Relaxed structures from a DFT study of Ti(CH3) adsorbed on Si-terminated C49-TiSi2(021) (axes a < c < b)

They can include metastable forms and reference structures, such as a clean host or a free molecule. Learned potentials proposed many of the starting structures, and made any amorphous part.

A slab (CH3Si60Ti31), relaxed in rev-vdW-DF2 with the first 50 atoms held:
95
Lattice="11.7086 0 0 -1.6479 11.592 0 0 0 25" pbc="T T F"
Si 1.822 2.099 6
Si 10.859 4.418 6
Si 8.188 6.736 6
Si 5.517 9.055 6
Si 2.845 11.373 6
Si 8.806 2.053 6.371
Si 6.135 4.371 6.371
Si 3.464 6.689 6.371
Si 0.793 9.008 6.371
Si 9.83 11.326 6.371
Ti 7.108 0.096 7.026
Ti 4.437 2.414 7.026
Ti 1.766 4.732 7.026
Ti -0.906 7.051 7.026
Ti 8.132 9.369 7.026
Ti 11.299 2.226 7.299
Ti 8.627 4.544 7.299
Ti 5.956 6.863 7.299
Ti 3.285 9.181 7.299
Ti 0.614 11.499 7.299
Si 9.6 0.269 7.954
Si 6.929 2.587 7.954
Si 4.258 4.906 7.954
Si 1.586 7.224 7.954
Si -1.085 9.543 7.954
Si 4.876 0.222 8.325
Si 2.205 2.541 8.325
Si -0.466 4.859 8.325
Si 8.571 7.177 8.325
Si 5.9 9.496 8.325
Si 0.732 0.844 9.162
Si 9.77 3.162 9.162
Si 7.098 5.481 9.162
Si 4.427 7.799 9.162
Si 1.756 10.117 9.162
Si 7.717 0.797 9.533
Si 5.045 3.115 9.533
Si 2.374 5.434 9.533
Si -0.297 7.752 9.533
Si 8.74 10.07 9.533
Ti 3.347 1.158 10.188
Ti 0.676 3.477 10.188
Ti 9.713 5.795 10.188
Ti 7.042 8.114 10.188
Ti 4.371 10.432 10.188
Ti 10.209 0.97 10.46
Ti 7.538 3.289 10.46
Ti 4.866 5.607 10.46
Ti 2.195 7.926 10.46
Ti -0.476 10.244 10.46
Si 5.837 1.333 11.124
Si 3.166 3.662 11.129
Si 0.501 5.973 11.134
Si 9.545 8.287 11.129
Si 6.864 10.604 11.124
Si 1.139 1.326 11.516
Si 10.186 3.642 11.53
Si 7.519 5.951 11.516
Si 4.832 8.268 11.51
Si 2.163 10.585 11.51
Si 8.714 1.946 12.326
Si 6.039 4.273 12.318
Si 3.37 6.587 12.331
Si 0.704 8.9 12.331
Si 9.746 11.217 12.318
Si 3.911 1.848 12.788
Si 1.244 4.142 12.805
Si 10.292 6.451 12.805
Si 7.646 8.769 12.788
Si 4.963 11.114 12.751
Ti 5.918 6.808 13.336
Ti 0.564 11.454 13.336
Ti 11.231 2.161 13.374
Ti 8.573 4.469 13.374
Ti 3.252 9.143 13.363
Ti 6.423 2.094 13.547
Ti 7.535 11.291 13.547
Ti 3.785 4.372 13.605
Ti 1.12 6.686 13.613
Ti 10.162 8.999 13.605
Si 4.652 0.112 14.373
Si 2.113 2.451 14.361
Si -0.541 4.773 14.375
Si 8.495 7.073 14.361
Si 5.823 9.258 14.373
Si 6.202 4.472 14.642
Si 3.556 6.79 14.65
Si 0.88 9.113 14.65
Si 9.921 11.407 14.642
Si 8.801 2.046 14.678
Ti 5.325 11.531 15.363
C 7.372 0.397 17.345
H 8.402 0.214 17.69
H 7.033 1.386 17.69
H 5.06 11.213 17.793

A slab (CH3Si60Ti31), relaxed in rev-vdW-DF2 with the first 50 atoms held:
95
Lattice="11.7086 0 0 -1.6479 11.592 0 0 0 25" pbc="T T F"
Si 1.822 2.099 6
Si 10.859 4.418 6
Si 8.188 6.736 6
Si 5.517 9.055 6
Si 2.845 11.373 6
Si 8.806 2.053 6.371
Si 6.135 4.371 6.371
Si 3.464 6.689 6.371
Si 0.793 9.008 6.371
Si 9.83 11.326 6.371
Ti 7.108 0.096 7.026
Ti 4.437 2.414 7.026
Ti 1.766 4.732 7.026
Ti -0.906 7.051 7.026
Ti 8.132 9.369 7.026
Ti 11.299 2.226 7.299
Ti 8.627 4.544 7.299
Ti 5.956 6.863 7.299
Ti 3.285 9.181 7.299
Ti 0.614 11.499 7.299
Si 9.6 0.269 7.954
Si 6.929 2.587 7.954
Si 4.258 4.906 7.954
Si 1.586 7.224 7.954
Si -1.085 9.543 7.954
Si 4.876 0.222 8.325
Si 2.205 2.541 8.325
Si -0.466 4.859 8.325
Si 8.571 7.177 8.325
Si 5.9 9.496 8.325
Si 0.732 0.844 9.162
Si 9.77 3.162 9.162
Si 7.098 5.481 9.162
Si 4.427 7.799 9.162
Si 1.756 10.117 9.162
Si 7.717 0.797 9.533
Si 5.045 3.115 9.533
Si 2.374 5.434 9.533
Si -0.297 7.752 9.533
Si 8.74 10.07 9.533
Ti 3.347 1.158 10.188
Ti 0.676 3.477 10.188
Ti 9.713 5.795 10.188
Ti 7.042 8.114 10.188
Ti 4.371 10.432 10.188
Ti 10.209 0.97 10.46
Ti 7.538 3.289 10.46
Ti 4.866 5.607 10.46
Ti 2.195 7.926 10.46
Ti -0.476 10.244 10.46
Si 5.832 1.335 11.111
Si 3.166 3.662 11.13
Si 0.499 5.971 11.137
Si 9.546 8.286 11.131
Si 6.867 10.599 11.111
Si 1.137 1.33 11.525
Si 10.18 3.635 11.54
Si 7.522 5.95 11.525
Si 4.832 8.267 11.512
Si 2.161 10.585 11.513
Si 8.713 1.946 12.307
Si 6.041 4.28 12.321
Si 3.369 6.587 12.335
Si 0.705 8.9 12.335
Si 9.753 11.22 12.321
Si 4.967 11.12 12.741
Si 3.911 1.844 12.79
Si 1.24 4.137 12.81
Si 10.287 6.446 12.81
Si 7.641 8.769 12.79
Ti 11.211 2.16 13.403
Ti 8.574 4.448 13.403
Ti 5.918 6.815 13.35
Ti 3.256 9.148 13.376
Ti 0.571 11.455 13.351
Ti 6.44 2.082 13.498
Ti 7.52 11.307 13.498
Ti 3.788 4.367 13.605
Ti 1.116 6.682 13.613
Ti 10.156 9.002 13.605
Si 4.698 0.134 14.379
Si 2.114 2.447 14.362
Si -0.537 4.777 14.388
Si 8.491 7.074 14.362
Si 5.838 9.307 14.38
Si 6.213 4.449 14.647
Si 9.894 11.414 14.647
Si 3.549 6.786 14.654
Si 0.876 9.106 14.654
Si 8.733 1.97 14.781
Ti 7.085 0.069 15.281
C 8.192 1.348 16.719
H 8.52 0.325 17.032
H 7.134 1.531 17.032
H 8.801 2.046 17.307

A slab (CH3Si60Ti31), relaxed in rev-vdW-DF2 with the first 50 atoms held:
95
Lattice="11.7086 0 0 -1.6479 11.592 0 0 0 25" pbc="T T F"
Si 1.822 2.099 6
Si 10.859 4.418 6
Si 8.188 6.736 6
Si 5.517 9.055 6
Si 2.845 11.373 6
Si 8.806 2.053 6.371
Si 6.135 4.371 6.371
Si 3.464 6.689 6.371
Si 0.793 9.008 6.371
Si 9.83 11.326 6.371
Ti 7.108 0.096 7.026
Ti 4.437 2.414 7.026
Ti 1.766 4.732 7.026
Ti -0.906 7.051 7.026
Ti 8.132 9.369 7.026
Ti 11.299 2.226 7.299
Ti 8.627 4.544 7.299
Ti 5.956 6.863 7.299
Ti 3.285 9.181 7.299
Ti 0.614 11.499 7.299
Si 9.6 0.269 7.954
Si 6.929 2.587 7.954
Si 4.258 4.906 7.954
Si 1.586 7.224 7.954
Si -1.085 9.543 7.954
Si 4.876 0.222 8.325
Si 2.205 2.541 8.325
Si -0.466 4.859 8.325
Si 8.571 7.177 8.325
Si 5.9 9.496 8.325
Si 0.732 0.844 9.162
Si 9.77 3.162 9.162
Si 7.098 5.481 9.162
Si 4.427 7.799 9.162
Si 1.756 10.117 9.162
Si 7.717 0.797 9.533
Si 5.045 3.115 9.533
Si 2.374 5.434 9.533
Si -0.297 7.752 9.533
Si 8.74 10.07 9.533
Ti 3.347 1.158 10.188
Ti 0.676 3.477 10.188
Ti 9.713 5.795 10.188
Ti 7.042 8.114 10.188
Ti 4.371 10.432 10.188
Ti 10.209 0.97 10.46
Ti 7.538 3.289 10.46
Ti 4.866 5.607 10.46
Ti 2.195 7.926 10.46
Ti -0.476 10.244 10.46
Si 5.835 1.349 11.124
Si 3.17 3.655 11.133
Si 0.509 5.965 11.128
Si 9.545 8.281 11.107
Si 6.852 10.603 11.118
Si 1.149 1.328 11.535
Si 10.191 3.639 11.52
Si 7.506 5.943 11.506
Si 4.819 8.25 11.493
Si 2.158 10.601 11.509
Si 8.714 1.962 12.317
Si 6.04 4.265 12.332
Si 3.374 6.577 12.339
Si 0.707 8.897 12.313
Si 9.753 11.234 12.355
Si 7.674 8.794 12.693
Si 3.917 1.83 12.801
Si 1.257 4.138 12.805
Si 10.322 6.456 12.778
Si 4.926 11.158 12.786
Ti 3.226 9.143 13.325
Ti 11.248 2.162 13.383
Ti 8.592 4.5 13.35
Ti 5.938 6.827 13.361
Ti 0.559 11.437 13.373
Ti 10.192 8.973 13.513
Ti 7.458 11.352 13.498
Ti 6.458 2.056 13.604
Ti 3.792 4.37 13.606
Ti 1.125 6.687 13.599
Si 5.64 9.349 14.292
Si 4.771 0.141 14.359
Si 2.13 2.453 14.368
Si -0.541 4.761 14.357
Si 8.53 6.961 14.395
Si 8.881 2.136 14.639
Si 0.867 9.1 14.638
Si 6.228 4.477 14.652
Si 3.562 6.811 14.657
Si 9.793 11.274 14.749
Ti 7.955 9.271 15.205
C 6.067 9.47 16.31
H 5.041 9.551 16.69
H 6.595 10.388 16.665
H 6.492 8.541 16.772

A slab (CH3Si60Ti31), relaxed in rev-vdW-DF2 with the first 50 atoms held:
95
Lattice="11.7086 0 0 -1.6479 11.592 0 0 0 25" pbc="T T F"
Si 1.822 2.099 6
Si 10.859 4.418 6
Si 8.188 6.736 6
Si 5.517 9.055 6
Si 2.845 11.373 6
Si 8.806 2.053 6.371
Si 6.135 4.371 6.371
Si 3.464 6.689 6.371
Si 0.793 9.008 6.371
Si 9.83 11.326 6.371
Ti 7.108 0.096 7.026
Ti 4.437 2.414 7.026
Ti 1.766 4.732 7.026
Ti -0.906 7.051 7.026
Ti 8.132 9.369 7.026
Ti 11.299 2.226 7.299
Ti 8.627 4.544 7.299
Ti 5.956 6.863 7.299
Ti 3.285 9.181 7.299
Ti 0.614 11.499 7.299
Si 9.6 0.269 7.954
Si 6.929 2.587 7.954
Si 4.258 4.906 7.954
Si 1.586 7.224 7.954
Si -1.085 9.543 7.954
Si 4.876 0.222 8.325
Si 2.205 2.541 8.325
Si -0.466 4.859 8.325
Si 8.571 7.177 8.325
Si 5.9 9.496 8.325
Si 0.732 0.844 9.162
Si 9.77 3.162 9.162
Si 7.098 5.481 9.162
Si 4.427 7.799 9.162
Si 1.756 10.117 9.162
Si 7.717 0.797 9.533
Si 5.045 3.115 9.533
Si 2.374 5.434 9.533
Si -0.297 7.752 9.533
Si 8.74 10.07 9.533
Ti 3.347 1.158 10.188
Ti 0.676 3.477 10.188
Ti 9.713 5.795 10.188
Ti 7.042 8.114 10.188
Ti 4.371 10.432 10.188
Ti 10.209 0.97 10.46
Ti 7.538 3.289 10.46
Ti 4.866 5.607 10.46
Ti 2.195 7.926 10.46
Ti -0.476 10.244 10.46
Si 5.841 1.336 11.134
Si 3.18 3.647 11.128
Si 0.508 5.963 11.107
Si 9.524 8.284 11.118
Si 6.858 10.622 11.123
Si 1.154 1.32 11.52
Si 10.177 3.624 11.507
Si 7.49 5.932 11.493
Si 4.829 8.282 11.509
Si 2.172 10.601 11.535
Si 8.711 1.946 12.332
Si 6.046 4.259 12.339
Si 3.378 6.579 12.314
Si 9.737 11.235 12.317
Si 0.715 8.915 12.354
Si 10.345 6.475 12.693
Si 3.928 1.819 12.806
Si 1.285 4.138 12.777
Si 7.597 8.84 12.783
Si 4.941 11.103 12.802
Ti 5.898 6.825 13.325
Ti 11.264 2.18 13.351
Ti 8.609 4.509 13.361
Ti 3.23 9.119 13.373
Ti 0.563 11.434 13.383
Ti 1.155 6.655 13.514
Ti 10.128 9.032 13.499
Ti 6.463 2.052 13.607
Ti 3.796 4.368 13.599
Ti 7.481 11.329 13.604
Si 8.309 7.033 14.294
Si 4.802 0.134 14.369
Si 2.13 2.444 14.357
Si -0.509 4.643 14.392
Si 5.797 9.413 14.359
Si 3.538 6.781 14.639
Si 9.905 11.409 14.64
Si 8.901 2.159 14.652
Si 6.233 4.494 14.658
Si 0.755 8.957 14.748
Ti 10.622 6.949 15.206
C 8.734 7.144 16.316
H 7.708 7.228 16.695
H 9.265 8.059 16.675
H 9.158 6.212 16.773
